Relaxed surfaces of Sc3AlB (Pm-3m)

Miller indices refer to the conventional cell with roughly a = 4.6 Å. A slab's termination, or an adsorbate's site, needn't be the most stable one. Unless it was free, the lattice is the bulk crystal's, which may come from another functional.

A (100) slab (3 Al, 3 B and 9 Sc atoms), relaxed in r2SCAN with the first 5 atoms held:
15
Lattice="4.6447 0 0 0 4.6447 0 0 0 26.5117" pbc="T T F"
Al 0 0 12.095
Sc 2.322 2.322 12.095
Sc 2.322 0 14.417
Sc 0 2.322 14.417
B 2.322 2.322 14.417
Sc 2.322 2.322 7.542
Al 0 0 7.891
B 2.322 2.322 9.731
Sc 2.322 0 9.813
Sc 0 2.322 9.813
Sc 2.322 2.322 16.739
Al 0 0 16.788
Sc 2.322 0 18.885
Sc 0 2.322 18.885
B 2.322 2.322 19.063

A (210) slab (12 Al, 12 B and 36 Sc atoms), relaxed in r2SCAN:
60
Lattice="9.2894 0 0 0 10.3858 0 0 0 27.363" pbc="T T F"
Sc 7.026 3.704 7.823
Sc 0.022 9.303 7.99
Sc 2.971 7.165 8.334
Sc 6.723 7.457 8.738
Al 9.208 1.764 8.849
Al 4.725 2.36 9.235
B 2.524 5.173 9.343
B 7.123 5.307 9.343
Sc 0.179 5.681 9.417
Sc 6.796 0.102 9.522
B 1.268 8.018 9.482
Sc 2.428 10.286 9.632
Sc 4.785 5.164 9.866
Sc 2.158 3.154 10.537
Sc 7.207 3.196 10.697
Al 4.71 8.276 10.698
Al 8.936 8.517 10.75
Sc 2.294 6.383 11.42
B 2.309 1.008 11.6
B 6.958 1.052 11.571
Sc 9.288 1.013 11.748
Sc 7.056 6.283 11.662
Sc 4.629 1.012 11.768
Al 4.665 4.087 12.643
Al 0.047 4.217 12.621
Sc 2.365 9.397 12.744
Sc 6.905 9.369 12.75
Sc 2.316 2.119 13.645
Sc 4.633 7.183 13.642
B 2.311 7.265 13.612
Sc 6.96 2.035 13.718
Sc 9.277 7.357 13.721
B 6.956 7.275 13.751
Sc 7.009 5.143 14.619
Sc 2.261 5.172 14.613
Al 0.02 0.067 14.72
Al 4.691 10.324 14.742
Sc 4.643 3.141 15.616
Sc 9.274 3.142 15.595
Sc 2.411 8.257 15.701
B 2.313 3.103 15.792
B 6.954 3.147 15.763
Sc 6.939 8.157 15.943
Al 4.291 6.023 16.613
Sc 2.562 0.959 16.666
Al 0.065 6.264 16.665
Sc 6.803 1.001 16.826
Sc 0.141 9.376 17.497
Sc 7.072 4.255 17.731
Sc 2.151 4.052 17.841
B 5.913 6.522 17.881
Sc 4.824 8.86 17.946
B 2.478 9.233 18.02
B 7.169 9.367 18.02
Al 0.08 1.794 18.128
Al 4.564 2.39 18.514
Sc 2.078 7.083 18.625
Sc 7.616 7.376 19.029
Sc 4.667 5.237 19.373
Sc 2.381 0.451 19.54

A (110) slab (5 Al, 5 B and 15 Sc atoms), relaxed in r2SCAN:
25
Lattice="4.6447 0 0 0 6.5686 0 0 0 31.3215" pbc="T T F"
Sc 2.322 2.161 7.947
B 2.322 0.143 8.979
Sc 0 6.536 9.072
Al 0 3.028 9.449
Sc 2.322 4.782 10.56
Sc 2.322 1.434 10.898
Sc 0 3.263 12.434
B 2.322 3.275 12.382
Al 0 6.507 12.353
Sc 2.322 4.969 13.96
Sc 2.322 1.675 14.065
Al 0 3.312 15.661
Sc 0 6.554 15.661
B 2.322 6.566 15.661
Sc 2.322 1.675 17.256
Sc 2.322 4.969 17.362
Sc 0 3.263 18.887
B 2.322 3.275 18.94
Al 0 6.507 18.968
Sc 2.322 1.434 20.423
Sc 2.322 4.782 20.762
Al 0 3.028 21.872
Sc 0 6.536 22.249
B 2.322 0.143 22.342
Sc 2.322 2.161 23.375

A (221) slab (14 Al, 14 B and 42 Sc atoms), relaxed in r2SCAN:
70
Lattice="6.5686 0 0 0 19.7058 0 0 0 25.7376" pbc="T T F"
Sc 6.55 18.689 7.59
Al 5.868 8.498 7.996
B 0.01 1.064 8.259
Sc 5.054 15.783 8.336
Sc 4.683 5.993 8.439
Sc 1.692 6.67 8.449
Sc 1.484 15.772 8.373
B 3.872 8.316 8.746
Sc 0.098 3.283 9.062
Al 0.003 13.205 9.138
Sc 3.257 13.069 9.162
Al 3.316 3.443 9.302
B 0.016 5.582 9.609
Sc 1.622 10.076 9.607
B 3.283 15.274 9.588
Sc 1.587 0.618 9.836
Sc 5.031 0.65 9.874
Sc 4.845 10.377 9.872
Al 0.007 17.515 10.432
Sc 3.298 17.5 10.521
Al 3.297 7.636 10.746
Sc 6.41 7.578 10.81
B 0.02 9.823 11.23
Sc 1.712 5.017 11.262
Sc 1.678 14.769 11.343
Sc 4.972 14.773 11.273
B 3.297 19.681 11.262
Sc 5.013 4.84 11.371
Sc 0.015 12.037 11.985
Al 3.277 12.004 11.977
Al 0.02 2.191 12.127
Sc 3.271 2.191 12.077
Sc 1.653 9.3 12.846
Sc 4.937 9.3 12.847
B 0.007 14.211 12.841
Sc 1.648 19.152 12.842
B 3.298 4.388 12.852
Sc 4.932 19.152 12.851
Sc 0.028 16.407 13.617
Al 3.288 16.408 13.567
Al 0.029 6.596 13.718
Sc 3.292 6.563 13.707
Sc 1.626 3.833 14.349
Sc 4.863 13.756 14.323
Sc 4.901 3.823 14.422
Sc 1.597 13.585 14.43
B 0.005 18.623 14.432
B 3.285 8.776 14.463
Al 0.01 10.965 14.947
Sc 3.464 11.021 14.885
Sc 0.014 1.099 15.173
Al 3.298 1.084 15.262
Sc 5.028 8.223 15.822
Sc 1.725 17.975 15.842
Sc 4.849 17.954 15.836
B 0.022 3.325 16.105
Sc 1.683 8.522 16.087
B 3.291 13.018 16.085
Al 6.563 15.152 16.393
Sc 0.046 5.53 16.532
Al 3.303 5.394 16.555
Sc 3.21 15.316 16.632
B 6.001 10.284 16.945
Sc 1.613 11.932 17.244
Sc 1.823 2.832 17.32
Sc 5.19 12.606 17.257
Sc 4.822 2.811 17.359
B 3.288 17.536 17.436
Al 4.006 10.1 17.701
Sc 3.285 19.616 18.104
